Relaxed structures: Mg3CTe

Biaxial strain was applied to Mg3CTe in the (001) plane. Positive strain is tensile. Indices refer to the conventional cell of the ordered crystal (Pm-3m). The atoms and the rest of the lattice relaxed, so that the only stress is the imposed one.

Mg3CTe (Pm-3m), relaxed in PBEsol (VASP):
{"group": "Pm-3m", "cell": {"a": 4.46}, "sites": [["C", "1a", 0, 0, 0], ["Mg", "3d", 0, 0, 0.5], ["Te", "1b", 0.5, 0.5, 0.5]]}

Mg3CTe (Pm-3m), -2.4% biaxial strain in the (001) plane, relaxed in PBEsol (VASP):
{"group": "P4/mmm", "cell": {"a": 4.353, "c": 4.534}, "sites": [["C", "1a", 0, 0, 0], ["Mg", "1b", 0, 0, 0.5], ["Mg", "2f", 0, 0.5, 0], ["Te", "1d", 0.5, 0.5, 0.5]]}

Mg3CTe (Pm-3m), -1.2% biaxial strain in the (001) plane, relaxed in PBEsol (VASP):
{"group": "P4/mmm", "cell": {"a": 4.406, "c": 4.495}, "sites": [["C", "1a", 0, 0, 0], ["Mg", "1b", 0, 0, 0.5], ["Mg", "2f", 0, 0.5, 0], ["Te", "1d", 0.5, 0.5, 0.5]]}

Mg3CTe (Pm-3m), +1.2% biaxial strain in the (001) plane, relaxed in PBEsol (VASP):
{"group": "P4/mmm", "cell": {"a": 4.513, "c": 4.427}, "sites": [["C", "1a", 0, 0, 0], ["Mg", "1b", 0, 0, 0.5], ["Mg", "2f", 0, 0.5, 0], ["Te", "1d", 0.5, 0.5, 0.5]]}

Mg3CTe (Pm-3m), +2.4% biaxial strain in the (001) plane, relaxed in PBEsol (VASP):
{"group": "P4/mmm", "cell": {"a": 4.567, "c": 4.397}, "sites": [["C", "1a", 0, 0, 0], ["Mg", "1b", 0, 0, 0.5], ["Mg", "2f", 0, 0.5, 0], ["Te", "1d", 0.5, 0.5, 0.5]]}

Mg3CTe (Pm-3m), +2.4% biaxial strain in the (001) plane, other dimensions held, relaxed in PBEsol (VASP):
{"group": "P4/mmm", "cell": {"a": 4.567, "c": 4.46}, "sites": [["C", "1a", 0, 0, 0], ["Mg", "1b", 0, 0, 0.5], ["Mg", "2f", 0, 0.5, 0], ["Te", "1d", 0.5, 0.5, 0.5]]}
